Relaxed structures from a DFT study of NMe2Pr adsorbed on hydroxylated α-Al2O3(0001), with 15.3 bridging OH per nm²

They can include metastable forms and reference structures, such as a clean host or a free molecule. Learned potentials proposed many of the starting structures, and made any amorphous part.

The free adsorbate (C5H13N), relaxed in r2SCAN+rVV10:
19
C5H13N
C 2.159 0.377 0.707
C 1.469 0.365 -0.65
C 0.244 -0.539 -0.693
N -0.756 -0.231 0.322
C -1.792 -1.245 0.332
C -1.341 1.082 0.128
H 3.053 1.004 0.69
H 2.46 -0.632 0.998
H 1.49 0.751 1.482
H 1.197 1.383 -0.943
H 2.162 0.012 -1.42
H -0.203 -0.505 -1.707
H 0.564 -1.573 -0.523
H -2.511 -1.032 1.124
H -2.343 -1.3 -0.626
H -1.349 -2.224 0.524
H -2.096 1.259 0.895
H -1.825 1.188 -0.861
H -0.582 1.859 0.22

A slab (Al49C5H34NO84), relaxed in r2SCAN+rVV10 with the first 35 atoms held:
173
Lattice="12.5758 0 0 -6.2879 10.891 0 0 0 28" pbc="T T F"
Al 0.001 0 5
Al 8.085 1.556 5
Al 3.594 3.112 5
Al -0.897 4.668 5
Al 7.187 6.224 5
Al 2.696 7.78 5
Al -1.796 9.335 5
O 11.002 0.59 5.137
O 1.299 1.069 5.137
O 3.871 1.453 5.137
O 6.511 2.146 5.137
O 9.383 2.625 5.137
O -0.621 3.009 5.137
O 2.019 3.702 5.137
O 4.892 4.181 5.137
O 7.464 4.565 5.137
O -2.472 5.258 5.137
O 0.401 5.737 5.137
O 2.972 6.121 5.137
O 5.612 6.814 5.137
O -4.091 7.293 5.137
O -1.519 7.677 5.137
O 1.121 8.369 5.137
O 3.994 8.848 5.137
O 6.565 9.233 5.137
O -3.37 9.925 5.137
O -0.498 10.404 5.137
O 2.074 10.789 5.137
Al 5.391 1.038 6.002
Al 0.899 2.594 6.002
Al 8.984 4.149 6.002
Al 4.492 5.705 6.002
Al 0.001 7.261 6.002
Al -4.49 8.817 6.002
Al 3.594 10.373 6.002
Al 2.696 0.519 6.28
Al 10.78 2.075 6.281
Al 6.289 3.631 6.281
Al 1.797 5.187 6.281
Al -2.694 6.742 6.28
Al 5.39 8.298 6.281
Al 0.899 9.854 6.281
O 4.276 0.065 7.28
O 6.79 0.559 7.279
O 9.598 0.933 7.28
O -0.216 1.621 7.281
O 2.297 2.115 7.278
O 5.107 2.489 7.278
O 7.869 3.177 7.281
O 10.382 3.671 7.279
O 0.615 4.044 7.278
O 3.376 4.732 7.281
O 5.89 5.227 7.278
O 8.699 5.601 7.279
O -1.116 6.29 7.279
O 1.399 6.783 7.277
O 4.208 7.157 7.279
O 6.97 7.845 7.281
O -3.092 8.339 7.279
O -0.283 8.713 7.279
O 2.48 9.401 7.281
O 4.992 9.894 7.279
O -4.774 10.268 7.279
Al -1.794 9.334 8.149
Al 0.002 -0.001 8.152
Al 8.087 1.554 8.151
Al 3.595 3.11 8.15
Al -0.897 4.668 8.151
Al 7.187 6.222 8.151
Al 2.696 7.777 8.153
Al 5.389 1.039 8.61
Al 0.895 2.595 8.611
Al 8.981 4.15 8.611
Al 4.487 5.707 8.612
Al -0.001 7.262 8.611
Al -4.494 8.818 8.611
Al 3.592 10.373 8.613
O 8.361 0.12 9.466
O 11.186 0.479 9.471
O 1.112 0.965 9.466
O 3.87 1.677 9.46
O 6.696 2.033 9.468
O 9.197 2.52 9.467
O -0.622 3.231 9.464
O 2.2 3.587 9.472
O 4.707 4.076 9.464
O 7.462 4.788 9.465
O -2.29 5.144 9.47
O 0.209 5.631 9.456
O 2.969 6.344 9.462
O 5.796 6.701 9.47
O 8.298 7.188 9.466
O -1.52 7.901 9.464
O 1.305 8.26 9.466
O 3.808 8.744 9.469
O 6.565 9.457 9.465
O -3.187 9.814 9.467
O -0.684 10.301 9.467
Al 2.697 0.519 10.38
Al 10.78 2.075 10.386
Al 6.29 3.629 10.386
Al 1.788 5.181 10.394
Al -2.694 6.739 10.384
Al 5.392 8.299 10.388
Al 0.901 9.851 10.386
Al 12.556 0.024 10.724
Al 8.064 1.575 10.722
Al 3.573 3.137 10.72
Al -0.914 4.684 10.722
Al 7.164 6.244 10.722
Al 2.675 7.794 10.725
Al -1.819 9.356 10.719
O 6.942 0.441 11.614
H 4.826 0.601 11.643
O 9.605 1.1 11.571
O -0.419 1.547 11.633
O 2.459 1.995 11.614
O 5.114 2.655 11.565
O 7.664 3.096 11.63
O -2.042 3.553 11.616
O 0.615 4.24 11.594
O 3.176 4.661 11.618
O 6.046 5.108 11.617
H 3.922 5.285 11.635
O 8.705 5.768 11.572
O -1.322 6.214 11.625
O 1.532 6.674 11.581
H -0.561 6.821 11.629
O 4.218 7.321 11.569
O 6.766 7.766 11.63
O -2.945 8.225 11.609
H 7.519 8.38 11.649
O -0.281 8.883 11.575
O 2.273 9.317 11.634
O 5.145 9.78 11.614
O -4.766 10.438 11.569
O -2.216 10.879 11.628
H 0.327 2.171 11.661
H 8.419 3.709 11.652
H 3.026 9.931 11.654
H 7.351 0.155 12.434
H 2.889 1.677 12.412
H -1.613 3.257 12.423
H 6.462 4.809 12.429
H 1.804 6.356 12.444
H -2.542 7.939 12.432
H 5.547 9.49 12.436
H 9.767 1.377 12.472
H 5.276 2.914 12.472
H 0.716 4.63 12.482
H 8.86 6.051 12.472
H 4.382 7.579 12.476
H -0.127 9.18 12.472
H -4.603 10.711 12.471
H 2.317 3.407 13.614
H -0.579 6.913 14.035
H 4.576 4.236 14.157
H 1.109 7.401 14.236
H -1.226 4.695 14.281
N 0.752 5.334 14.316
H -0.038 3.392 14.459
H 2.762 5.777 14.51
C 2.562 3.65 14.65
C 0.342 6.706 14.583
H 4.436 2.546 14.681
C -0.285 4.412 14.758
C 4.068 3.561 14.853
C 2.051 5.056 14.931
H 2.057 2.926 15.296
H 0.173 6.882 15.659
H 4.359 3.846 15.867
H -0.425 4.435 15.852
H 2.015 5.242 16.022

A slab (Al49C5H34NO84), relaxed in r2SCAN+rVV10 with the first 35 atoms held:
173
Lattice="12.5758 0 0 -6.2879 10.891 0 0 0 28" pbc="T T F"
Al 0.001 0 5
Al 8.085 1.556 5
Al 3.594 3.112 5
Al -0.897 4.668 5
Al 7.187 6.224 5
Al 2.696 7.78 5
Al -1.796 9.335 5
O 11.002 0.59 5.137
O 1.299 1.069 5.137
O 3.871 1.453 5.137
O 6.511 2.146 5.137
O 9.383 2.625 5.137
O -0.621 3.009 5.137
O 2.019 3.702 5.137
O 4.892 4.181 5.137
O 7.464 4.565 5.137
O -2.472 5.258 5.137
O 0.401 5.737 5.137
O 2.972 6.121 5.137
O 5.612 6.814 5.137
O -4.091 7.293 5.137
O -1.519 7.677 5.137
O 1.121 8.369 5.137
O 3.994 8.848 5.137
O 6.565 9.233 5.137
O -3.37 9.925 5.137
O -0.498 10.404 5.137
O 2.074 10.789 5.137
Al 5.391 1.038 6.002
Al 0.899 2.594 6.002
Al 8.984 4.149 6.002
Al 4.492 5.705 6.002
Al 0.001 7.261 6.002
Al -4.49 8.817 6.002
Al 3.594 10.373 6.002
Al 2.696 0.519 6.281
Al 10.78 2.075 6.281
Al 6.289 3.631 6.281
Al 1.797 5.187 6.281
Al -2.695 6.742 6.281
Al 5.391 8.298 6.281
Al 0.899 9.854 6.28
O 4.275 0.065 7.282
O 6.789 0.558 7.277
O 9.598 0.933 7.279
O -0.216 1.621 7.281
O 2.298 2.115 7.279
O 5.106 2.487 7.277
O 7.868 3.177 7.28
O 10.382 3.671 7.278
O 0.615 4.045 7.279
O 3.375 4.734 7.279
O 5.891 5.228 7.277
O 8.7 5.601 7.279
O -1.114 6.289 7.281
O 1.399 6.783 7.279
O 4.208 7.157 7.279
O 6.971 7.845 7.282
O -3.092 8.338 7.28
O -0.283 8.712 7.28
O 2.479 9.401 7.28
O 4.993 9.895 7.279
O -4.774 10.268 7.28
Al 8.086 1.554 8.15
Al 2.697 7.779 8.149
Al 3.595 3.112 8.151
Al -0.897 4.666 8.15
Al 7.188 6.223 8.155
Al -1.795 9.334 8.152
Al -6.285 10.889 8.151
Al 5.387 1.038 8.611
Al 0.897 2.594 8.611
Al 8.979 4.151 8.611
Al 4.49 5.706 8.61
Al -0.003 7.262 8.611
Al -4.493 8.816 8.613
Al 3.592 10.374 8.611
O 8.362 0.121 9.463
O 11.187 0.477 9.469
O 1.113 0.965 9.467
O 3.87 1.675 9.467
O 6.694 2.031 9.467
O 9.2 2.519 9.463
O -0.621 3.233 9.464
O 2.201 3.587 9.47
O 4.7 4.072 9.452
O 7.461 4.788 9.461
O -2.289 5.145 9.47
O 0.214 5.633 9.466
O 2.972 6.346 9.465
O 5.794 6.704 9.468
O 8.297 7.188 9.47
O -1.521 7.9 9.466
O 1.304 8.259 9.467
O 3.807 8.746 9.466
O 6.565 9.456 9.466
O -3.187 9.813 9.472
O -0.685 10.3 9.467
Al 2.697 0.519 10.388
Al 10.782 2.074 10.384
Al 6.284 3.627 10.384
Al 1.798 5.184 10.385
Al -2.696 6.742 10.388
Al 5.392 8.295 10.386
Al 0.899 9.855 10.384
Al 12.556 0.021 10.722
Al 8.065 1.579 10.719
Al 3.578 3.13 10.723
Al -0.921 4.689 10.721
Al 7.16 6.232 10.733
Al 2.67 7.801 10.718
Al -1.818 9.357 10.724
O 6.943 0.444 11.612
O 9.607 1.097 11.567
O -0.421 1.542 11.63
O 2.451 2 11.617
O 5.112 2.673 11.586
O 7.668 3.1 11.615
O -2.04 3.553 11.615
H 8.408 3.73 11.634
O 0.62 4.214 11.575
O 3.173 4.658 11.619
O 6.016 5.109 11.573
H 3.933 5.266 11.61
O 8.708 5.764 11.568
O -1.32 6.21 11.63
O 1.548 6.668 11.61
H -0.566 6.824 11.648
O 4.208 7.338 11.581
O 6.763 7.759 11.636
O -2.941 8.223 11.615
O -0.276 8.88 11.569
O 2.272 9.322 11.63
O 5.15 9.777 11.618
H 3.024 9.939 11.646
O -4.767 10.436 11.571
O -2.215 10.88 11.633
H 4.823 0.608 11.656
H 0.333 2.156 11.653
H 7.521 8.368 11.653
H 7.352 0.142 12.426
H 2.872 1.707 12.429
H -1.622 3.258 12.428
H 1.949 6.388 12.436
H -2.539 7.931 12.435
H 5.573 9.486 12.429
H 9.784 1.361 12.469
H 5.303 3.042 12.458
H 0.766 4.514 12.472
H 6.219 4.782 12.459
H 8.864 6.021 12.476
H 4.338 7.683 12.465
H -0.109 9.143 12.473
H -4.603 10.71 12.473
H 4.476 5.795 13.625
H 7.235 2.156 14.009
H 7.993 4.346 14.221
H 5.536 1.747 14.261
N 5.989 3.795 14.311
H 2.203 5.063 14.303
H 6.874 5.701 14.434
H 3.967 3.449 14.545
C 6.344 2.407 14.584
C 7.08 4.67 14.724
C 4.265 5.565 14.672
H 2.448 6.759 14.757
C 4.718 4.138 14.948
C 2.777 5.735 14.946
H 4.836 6.271 15.283
H 6.531 2.235 15.657
H 7.246 4.637 15.815
H 4.767 3.96 16.04
H 2.528 5.496 15.983

A slab (Al49C5H34NO84), relaxed in r2SCAN+rVV10 with the first 35 atoms held:
173
Lattice="12.5758 0 0 -6.2879 10.891 0 0 0 28" pbc="T T F"
Al 0.001 0 5
Al 8.085 1.556 5
Al 3.594 3.112 5
Al -0.897 4.668 5
Al 7.187 6.224 5
Al 2.696 7.78 5
Al -1.796 9.335 5
O 11.002 0.59 5.137
O 1.299 1.069 5.137
O 3.871 1.453 5.137
O 6.511 2.146 5.137
O 9.383 2.625 5.137
O -0.621 3.009 5.137
O 2.019 3.702 5.137
O 4.892 4.181 5.137
O 7.464 4.565 5.137
O -2.472 5.258 5.137
O 0.401 5.737 5.137
O 2.972 6.121 5.137
O 5.612 6.814 5.137
O -4.091 7.293 5.137
O -1.519 7.677 5.137
O 1.121 8.369 5.137
O 3.994 8.848 5.137
O 6.565 9.233 5.137
O -3.37 9.925 5.137
O -0.498 10.404 5.137
O 2.074 10.789 5.137
Al 5.391 1.038 6.002
Al 0.899 2.594 6.002
Al 8.984 4.149 6.002
Al 4.492 5.705 6.002
Al 0.001 7.261 6.002
Al -4.49 8.817 6.002
Al 3.594 10.373 6.002
Al 2.695 0.519 6.281
Al 10.78 2.075 6.28
Al 6.288 3.631 6.281
Al 1.798 5.187 6.281
Al -2.694 6.743 6.28
Al 5.391 8.299 6.281
Al 0.899 9.854 6.281
O 4.275 0.065 7.28
O 6.789 0.559 7.278
O 9.597 0.933 7.279
O -0.218 1.622 7.279
O 2.297 2.116 7.277
O 5.106 2.489 7.28
O 7.868 3.177 7.281
O 10.382 3.671 7.278
O 0.615 4.045 7.279
O 3.377 4.733 7.282
O 5.89 5.226 7.28
O 8.699 5.6 7.279
O -1.114 6.289 7.28
O 1.4 6.782 7.279
O 4.209 7.156 7.28
O 6.97 7.844 7.281
O -3.092 8.337 7.278
O -0.283 8.712 7.279
O 2.479 9.4 7.281
O 4.992 9.894 7.279
O -4.775 10.266 7.278
Al -0.897 4.667 8.149
Al -1.795 9.333 8.15
Al 0.002 0 8.152
Al 8.086 1.554 8.15
Al 3.594 3.11 8.155
Al 7.187 6.222 8.152
Al 2.697 7.778 8.151
Al 5.386 1.038 8.612
Al 0.896 2.594 8.61
Al 8.979 4.15 8.611
Al 4.489 5.704 8.613
Al -0.001 7.262 8.611
Al -4.494 8.818 8.611
Al 3.592 10.373 8.611
O 8.361 0.121 9.464
O 11.183 0.475 9.47
O 1.107 0.961 9.453
O 3.867 1.676 9.462
O 6.693 2.033 9.469
O 9.196 2.52 9.466
O -0.622 3.234 9.464
O 2.201 3.592 9.469
O 4.704 4.075 9.47
O 7.461 4.788 9.465
O -2.289 5.147 9.467
O 0.214 5.634 9.467
O 2.972 6.343 9.466
O 5.796 6.701 9.472
O 8.298 7.188 9.466
O -1.519 7.899 9.463
O 1.306 8.256 9.469
O 3.807 8.744 9.467
O 6.564 9.454 9.466
O -3.187 9.81 9.467
O -0.682 10.299 9.464
Al 2.688 0.513 10.386
Al 10.78 2.071 10.385
Al 6.287 3.63 10.388
Al 1.799 5.183 10.386
Al -2.694 6.742 10.382
Al 5.391 8.299 10.387
Al 0.9 9.852 10.384
Al 12.562 0.018 10.724
Al 8.061 1.576 10.721
Al 3.568 3.122 10.731
Al -0.923 4.688 10.718
Al 7.164 6.246 10.724
Al 2.674 7.799 10.722
Al -1.817 9.358 10.72
O 6.942 0.44 11.615
H 4.816 0.614 11.637
O 9.601 1.101 11.573
O -0.422 1.546 11.618
O 2.425 1.999 11.579
H 0.336 2.156 11.613
O 5.114 2.652 11.569
O 7.663 3.097 11.63
O -2.047 3.556 11.609
H 8.417 3.711 11.648
O 0.615 4.222 11.581
O 3.17 4.648 11.636
O 6.041 5.111 11.614
O 8.706 5.768 11.568
O -1.321 6.21 11.63
O 1.555 6.665 11.617
H -0.568 6.825 11.646
O 4.216 7.325 11.571
O 6.768 7.769 11.633
O -2.937 8.22 11.611
O -0.275 8.876 11.567
O 2.273 9.32 11.63
O 5.146 9.779 11.617
O -4.769 10.455 11.582
O -2.214 10.878 11.62
H 3.927 5.258 11.653
H 7.517 8.39 11.653
H 3.027 9.934 11.654
H 7.359 0.147 12.429
H -1.65 3.277 12.437
H 6.443 4.82 12.436
H 1.975 6.374 12.43
H -2.522 7.91 12.42
H 5.568 9.484 12.428
H 9.749 1.398 12.471
H 2.662 1.673 12.453
H 5.274 2.903 12.478
H 0.752 4.554 12.468
H 8.873 6.032 12.472
H 4.378 7.6 12.473
H -0.1 9.141 12.469
H -4.576 10.815 12.463
H 0.87 2.601 13.651
H -2.855 9.694 14.02
H -4.579 9.361 14.2
N 2.256 0.493 14.312
H 4.285 0.951 14.261
H 11.12 1.98 14.283
H 0.211 0.262 14.479
H 3.229 2.351 14.506
C -3.755 9.976 14.568
C 0.629 2.351 14.687
C 3.382 1.302 14.764
H -1.116 3.649 14.773
C 0.989 0.892 14.925
C -0.85 2.604 14.946
H 1.23 3.001 15.329
H -3.613 9.773 15.642
H 3.531 1.231 15.856
H 0.996 0.677 16.012
H -1.128 2.36 15.974

A slab (Al49C5H34NO84), relaxed in r2SCAN+rVV10 with the first 35 atoms held:
173
Lattice="12.5758 0 0 -6.2879 10.891 0 0 0 28" pbc="T T F"
Al 0.001 0 5
Al 8.085 1.556 5
Al 3.594 3.112 5
Al -0.897 4.668 5
Al 7.187 6.224 5
Al 2.696 7.78 5
Al -1.796 9.335 5
O 11.002 0.59 5.137
O 1.299 1.069 5.137
O 3.871 1.453 5.137
O 6.511 2.146 5.137
O 9.383 2.625 5.137
O -0.621 3.009 5.137
O 2.019 3.702 5.137
O 4.892 4.181 5.137
O 7.464 4.565 5.137
O -2.472 5.258 5.137
O 0.401 5.737 5.137
O 2.972 6.121 5.137
O 5.612 6.814 5.137
O -4.091 7.293 5.137
O -1.519 7.677 5.137
O 1.121 8.369 5.137
O 3.994 8.848 5.137
O 6.565 9.233 5.137
O -3.37 9.925 5.137
O -0.498 10.404 5.137
O 2.074 10.789 5.137
Al 5.391 1.038 6.002
Al 0.899 2.594 6.002
Al 8.984 4.149 6.002
Al 4.492 5.705 6.002
Al 0.001 7.261 6.002
Al -4.49 8.817 6.002
Al 3.594 10.373 6.002
Al 2.696 0.519 6.28
Al 10.78 2.075 6.28
Al 6.289 3.631 6.281
Al 1.797 5.187 6.282
Al -2.694 6.742 6.28
Al 5.39 8.298 6.282
Al 0.899 9.854 6.281
O 4.276 0.066 7.28
O 6.79 0.559 7.279
O 9.598 0.933 7.28
O -0.216 1.62 7.279
O 2.298 2.115 7.278
O 5.107 2.49 7.279
O 7.868 3.177 7.281
O 10.381 3.671 7.276
O 0.615 4.044 7.277
O 3.377 4.733 7.282
O 5.89 5.227 7.279
O 8.698 5.601 7.279
O -1.115 6.289 7.279
O 1.4 6.783 7.278
O 4.207 7.156 7.281
O 6.969 7.845 7.281
O -3.093 8.339 7.278
O -0.282 8.713 7.278
O 2.479 9.4 7.282
O 4.992 9.894 7.279
O -4.774 10.268 7.279
Al -0.897 4.666 8.149
Al -1.794 9.334 8.149
Al 0.002 0 8.151
Al 8.087 1.555 8.151
Al 3.594 3.111 8.151
Al 7.186 6.222 8.151
Al 2.695 7.777 8.155
Al 5.389 1.039 8.611
Al 0.897 2.597 8.611
Al 8.98 4.151 8.61
Al 4.485 5.707 8.615
Al -0.001 7.26 8.611
Al -4.494 8.819 8.611
Al 3.591 10.372 8.612
O 8.362 0.121 9.465
O 11.186 0.478 9.471
O 1.112 0.966 9.466
O 3.872 1.677 9.462
O 6.696 2.034 9.47
O 9.195 2.521 9.466
O -0.628 3.228 9.454
O 2.205 3.589 9.47
O 4.707 4.077 9.468
O 7.462 4.789 9.465
O -2.29 5.144 9.466
O 0.213 5.629 9.457
O 2.968 6.342 9.471
O 5.796 6.701 9.471
O 8.298 7.189 9.466
O -1.521 7.903 9.46
O 1.304 8.258 9.469
O 3.807 8.744 9.47
O 6.564 9.457 9.465
O -3.186 9.814 9.467
O -0.683 10.301 9.466
Al 2.698 0.52 10.38
Al 10.78 2.076 10.382
Al 6.291 3.63 10.386
Al 1.786 5.178 10.408
Al -2.692 6.741 10.379
Al 5.391 8.299 10.388
Al 0.901 9.852 10.386
Al 12.556 0.025 10.724
Al 8.064 1.576 10.722
Al 3.573 3.136 10.721
Al -0.911 4.685 10.717
Al 7.165 6.245 10.723
Al 2.672 7.793 10.728
Al -1.819 9.356 10.719
O 6.942 0.443 11.614
H 4.826 0.599 11.646
O 9.606 1.103 11.57
O -0.417 1.551 11.63
O 2.456 1.994 11.608
H 0.328 2.179 11.632
O 5.115 2.655 11.569
O 7.665 3.098 11.632
O -2.041 3.558 11.614
H 8.418 3.714 11.648
O 0.615 4.22 11.562
O 3.176 4.653 11.638
O 6.046 5.11 11.616
H 3.924 5.274 11.65
O 8.709 5.768 11.57
O -1.315 6.222 11.604
O 1.535 6.672 11.602
H -0.554 6.827 11.622
O 4.216 7.324 11.573
O 6.766 7.766 11.631
O -2.944 8.224 11.609
H 7.52 8.38 11.648
O -0.279 8.882 11.571
O 2.273 9.319 11.632
O 5.146 9.782 11.615
O -4.766 10.436 11.567
O -2.217 10.877 11.629
H 3.028 9.932 11.651
H 7.351 0.153 12.433
H 2.878 1.689 12.415
H -1.606 3.257 12.417
H 6.456 4.819 12.434
H -2.539 7.935 12.43
H 5.551 9.49 12.435
H 9.769 1.379 12.472
H 5.289 2.919 12.471
H 0.732 4.4 12.519
H 8.864 6.037 12.475
H 1.86 6.365 12.451
H 4.378 7.591 12.477
H -0.119 9.162 12.471
H -4.592 10.695 12.471
H -1.426 5.577 13.731
H 1.323 2.392 14.114
H 2.697 3.507 14.055
H 9.374 3.923 14.197
H -0.805 3.163 14.424
N 0.844 4.404 14.374
H 2.41 5.765 14.537
C 1.758 3.286 14.564
C -1.512 5.173 14.744
H 0.794 6.482 14.677
C -0.472 4.078 14.929
H 8.917 5.454 14.942
C 1.406 5.619 14.942
C 9.651 4.645 14.97
H -1.314 5.992 15.443
H 1.953 3.089 15.632
H 9.554 4.155 15.943
H -0.383 3.821 16.003
H 1.487 5.569 16.042

A slab (Al49C5H34NO84), relaxed in r2SCAN+rVV10 with the first 35 atoms held:
173
Lattice="12.5758 0 0 -6.2879 10.891 0 0 0 28" pbc="T T F"
Al 0.001 0 5
Al 8.085 1.556 5
Al 3.594 3.112 5
Al -0.897 4.668 5
Al 7.187 6.224 5
Al 2.696 7.78 5
Al -1.796 9.335 5
O 11.002 0.59 5.137
O 1.299 1.069 5.137
O 3.871 1.453 5.137
O 6.511 2.146 5.137
O 9.383 2.625 5.137
O -0.621 3.009 5.137
O 2.019 3.702 5.137
O 4.892 4.181 5.137
O 7.464 4.565 5.137
O -2.472 5.258 5.137
O 0.401 5.737 5.137
O 2.972 6.121 5.137
O 5.612 6.814 5.137
O -4.091 7.293 5.137
O -1.519 7.677 5.137
O 1.121 8.369 5.137
O 3.994 8.848 5.137
O 6.565 9.233 5.137
O -3.37 9.925 5.137
O -0.498 10.404 5.137
O 2.074 10.789 5.137
Al 5.391 1.038 6.002
Al 0.899 2.594 6.002
Al 8.984 4.149 6.002
Al 4.492 5.705 6.002
Al 0.001 7.261 6.002
Al -4.49 8.817 6.002
Al 3.594 10.373 6.002
Al 2.696 0.519 6.281
Al 10.78 2.075 6.281
Al 6.289 3.631 6.281
Al 1.797 5.187 6.281
Al -2.694 6.742 6.281
Al 5.39 8.299 6.281
Al 0.899 9.854 6.281
O 4.275 0.066 7.281
O 6.789 0.559 7.278
O 9.598 0.933 7.279
O -0.216 1.621 7.281
O 2.297 2.115 7.279
O 5.106 2.489 7.279
O 7.869 3.176 7.28
O 10.382 3.67 7.278
O 0.615 4.045 7.279
O 3.376 4.733 7.281
O 5.89 5.227 7.277
O 8.7 5.601 7.278
O -1.114 6.289 7.28
O 1.399 6.783 7.279
O 4.208 7.157 7.279
O 6.97 7.845 7.28
O -3.092 8.338 7.278
O -0.283 8.712 7.279
O 2.479 9.401 7.28
O 4.992 9.894 7.279
O -4.775 10.268 7.279
Al 7.188 6.221 8.149
Al 8.085 1.555 8.151
Al 3.595 3.11 8.152
Al -0.897 4.666 8.151
Al 2.696 7.778 8.15
Al -1.795 9.334 8.152
Al -6.287 10.89 8.152
Al 5.387 1.038 8.612
Al 0.896 2.594 8.612
Al 8.981 4.15 8.611
Al 4.489 5.706 8.611
Al -0.003 7.262 8.611
Al -4.494 8.817 8.611
Al 3.59 10.374 8.612
O 8.36 0.121 9.464
O 11.186 0.477 9.469
O 1.112 0.964 9.467
O 3.869 1.677 9.465
O 6.694 2.034 9.467
O 9.197 2.52 9.466
O -0.622 3.232 9.464
O 2.203 3.589 9.469
O 4.705 4.076 9.466
O 7.459 4.787 9.456
O -2.286 5.145 9.465
O 0.214 5.632 9.467
O 2.971 6.344 9.464
O 5.795 6.703 9.468
O 8.298 7.187 9.464
O -1.521 7.899 9.464
O 1.304 8.258 9.468
O 3.806 8.744 9.466
O 6.563 9.455 9.465
O -3.187 9.813 9.468
O -0.685 10.299 9.467
Al 2.697 0.518 10.388
Al 10.78 2.074 10.388
Al 6.289 3.63 10.387
Al 1.797 5.185 10.386
Al -2.693 6.74 10.386
Al 5.389 8.296 10.386
Al 0.898 9.853 10.388
Al 12.554 0.02 10.723
Al 8.062 1.577 10.722
Al 3.573 3.132 10.723
Al -0.92 4.688 10.722
Al 7.168 6.24 10.717
Al 2.671 7.8 10.72
Al -1.819 9.354 10.723
O 6.936 0.444 11.609
O 9.603 1.1 11.569
O -0.423 1.541 11.63
O 2.449 2 11.613
O 5.113 2.66 11.572
O 7.66 3.097 11.626
O -2.044 3.555 11.611
H 8.411 3.714 11.649
O 0.622 4.211 11.569
O 3.173 4.658 11.627
O 6.042 5.114 11.601
H 3.924 5.275 11.636
O 8.71 5.758 11.55
O -1.322 6.208 11.631
O 1.548 6.667 11.611
O 4.211 7.326 11.573
O 6.769 7.766 11.626
O -2.947 8.222 11.605
H 7.521 8.384 11.631
O -0.278 8.877 11.569
O 2.271 9.321 11.629
O 5.142 9.777 11.611
O -4.769 10.434 11.57
O -2.22 10.876 11.63
H 4.822 0.599 11.652
H 0.33 2.156 11.651
H -0.57 6.824 11.653
H 3.022 9.938 11.65
H 7.328 0.163 12.439
H 2.849 1.714 12.437
H -1.649 3.27 12.438
H 6.414 4.83 12.439
H 1.949 6.381 12.435
H -2.568 7.932 12.438
H 5.538 9.495 12.44
H 9.765 1.365 12.474
H 5.286 2.92 12.477
H 0.788 4.473 12.474
H 8.888 5.947 12.471
H 4.352 7.608 12.477
H -0.111 9.137 12.474
H -4.601 10.696 12.475
H 5.841 6.728 13.842
H 7.893 7.319 13.781
H 4.468 4.654 13.896
H -3.109 6.736 14.377
H 6.095 4.3 14.532
C 5.173 4.864 14.704
C -4.081 7.144 14.674
C 5.473 6.355 14.804
H 4.549 6.904 15.021
H -3.897 8.125 15.155
H 4.74 4.493 15.637
N 7.832 6.211 15.568
C 6.485 6.67 15.9
H 6.489 7.753 16.125
H -2.953 5.645 16.48
C 8.633 6.009 16.76
H 6.177 6.16 16.818
H -3.81 6.938 17.345
H 8.162 5.264 17.403

The free adsorbate (C5H13N), relaxed in r2SCAN+rVV10:
19
C5H13N
C 2.421 -1.209 0.153
C 0.966 -1.078 -0.279
C 0.404 0.289 0.079
N -0.92 0.549 -0.466
C -1.294 1.932 -0.24
C -1.924 -0.337 0.094
H 2.819 -2.196 -0.082
H 2.525 -1.057 1.23
H 3.047 -0.467 -0.347
H 0.875 -1.221 -1.36
H 0.378 -1.866 0.197
H 0.407 0.407 1.183
H 1.075 1.058 -0.317
H -2.266 2.132 -0.693
H -1.359 2.184 0.836
H -0.558 2.594 -0.699
H -2.9 -0.086 -0.321
H -1.988 -0.257 1.196
H -1.707 -1.373 -0.162
